Relaxed point defects in NiGaGe (F-43m)

Each is one defect in a periodic cell, named by the atoms that it adds and removes. Nearby atoms may have rearranged, and its site needn't be the most stable one. Unless it was free, the lattice is the bulk crystal's, which may come from another functional.

One interstitial H atom (Ga4Ge4HNi4), relaxed in r2SCAN with the lattice free:
13
Lattice="0 -0.0228 -5.7242 5.5608 0 0 0.0001 -5.7242 -0.0228" pbc="T T T"
Ni 2.881 -2.982 -5.709
Ni 0.031 -0.12 -5.698
Ga 1.411 -4.357 -4.335
Ge 4.208 -4.417 -4.274
Ge 1.408 -1.612 -4.338
Ga 4.198 -1.53 -4.256
Ni 0.031 -2.971 -2.847
H 1.287 -0.109 -2.836
Ni 2.759 -0.109 -2.836
Ga 4.198 -4.412 -1.438
Ge 1.408 -4.33 -1.356
Ga 1.411 -1.585 -1.359
Ge 4.208 -1.525 -1.42
